Relaxed surfaces of Ba3HfTi2O9 (P-3m1)

Miller indices refer to the conventional cell with roughly a = 5.7 Å, c = 7.0 Å. A slab's termination, or an adsorbate's site, needn't be the most stable one. Unless it was free, the lattice is the bulk crystal's, which may come from another functional.

A (10-10) slab with CO added as an adsorbate (Ba6CHf2O19Ti4), relaxed in r2SCAN with the first 19 atoms held:
32
Lattice="5.7301 0 0 0 7.025 0 0 0 25.7248" pbc="T T F"
O 0.096 0.282 6.343
Ba 0.093 4.937 7.232
O 2.957 4.971 7.551
Ti 0.095 1.271 7.751
O 1.526 2.362 8.164
O 4.395 2.363 8.16
Hf 2.959 3.635 8.929
O 0.096 0.003 9.09
Ba 2.961 0.025 9.175
O 1.478 4.724 9.993
O 4.447 4.723 9.991
O 2.962 2.292 10.815
Ba 0.097 2.359 10.859
Ti 0.095 5.786 10.863
O 1.531 0.002 11.613
O 4.396 7.023 11.611
Ti 2.96 1.239 12.361
O 0.097 4.733 12.41
Ba 2.962 4.666 12.365
O 1.582 2.302 13.232
O 4.343 2.301 13.232
Ba 0.096 7.002 14.05
O 2.961 7.016 14.14
Hf 0.096 3.39 14.293
O 1.53 4.669 15.055
O 4.395 4.671 15.053
Ti 2.961 5.751 15.477
O 0.097 2.06 15.676
Ba 2.959 2.108 16.005
O 2.963 6.743 16.895
C 2.969 4.402 18.401
O 2.984 4.882 19.418
